Relaxed crystal structures

La4SbSe3 (I4/mmm), relaxed in r2SCAN+rVV10:
{"group": "I4/mmm", "cell": {"a": 6.214, "c": 12.376}, "sites": [["La", "4c", 0, 0.5, 0], ["La", "4e", 0, 0, 0.2548], ["Sb", "2a", 0, 0, 0], ["Se", "2b", 0, 0, 0.5], ["Se", "4d", 0, 0.5, 0.25]]}

LaPd5Sb (R-3), relaxed in r2SCAN+rVV10:
{"group": "R-3", "cell": {"a": 5.335, "c": 31.272}, "sites": [["La", "3a", 0, 0, 0], ["La", "3b", 0, 0, 0.5], ["Pd", "6c", 0, 0, 0.1662], ["Pd", "6c", 0, 0, 0.3142], ["Pd", "18f", 0.0016, 0.4606, 0.5742], ["Sb", "6c", 0, 0, 0.3959]]}

LaPd5Sb (P4/mmm), relaxed in r2SCAN+rVV10:
{"group": "P4/mmm", "cell": {"a": 4.239, "c": 7.282}, "sites": [["La", "1c", 0.5, 0.5, 0], ["Pd", "1a", 0, 0, 0], ["Pd", "4i", 0, 0.5, 0.2835], ["Sb", "1b", 0, 0, 0.5]]}

LaAuSb2 (P4/nmm), relaxed in r2SCAN+rVV10:
{"group": "P4/nmm", "origin": 2, "cell": {"a": 4.436, "c": 10.594}, "sites": [["La", "2c", 0.25, 0.25, 0.2545], ["Au", "2a", 0.75, 0.25, 0], ["Sb", "2b", 0.75, 0.25, 0.5], ["Sb", "2c", 0.25, 0.25, 0.8319]]}

LaAuSb2 (P4/nmm), no spin, relaxed in r2SCAN+rVV10:
{"group": "P4/nmm", "origin": 2, "cell": {"a": 4.436, "c": 10.594}, "sites": [["La", "2c", 0.25, 0.25, 0.2545], ["Au", "2a", 0.75, 0.25, 0], ["Sb", "2b", 0.75, 0.25, 0.5], ["Sb", "2c", 0.25, 0.25, 0.8319]]}

AgSb4Se7 (P-3m1), relaxed in r2SCAN+rVV10:
{"group": "P-3m1", "cell": {"a": 4.003, "c": 22.316}, "sites": [["Ag", "1a", 0, 0, 0], ["Sb", "2d", "1/3", "2/3", 0.148], ["Sb", "2d", "1/3", "2/3", 0.4153], ["Se", "1b", 0, 0, 0.5], ["Se", "2c", 0, 0, 0.218], ["Se", "2d", "1/3", "2/3", 0.6545], ["Se", "2d", "1/3", "2/3", 0.9313]]}
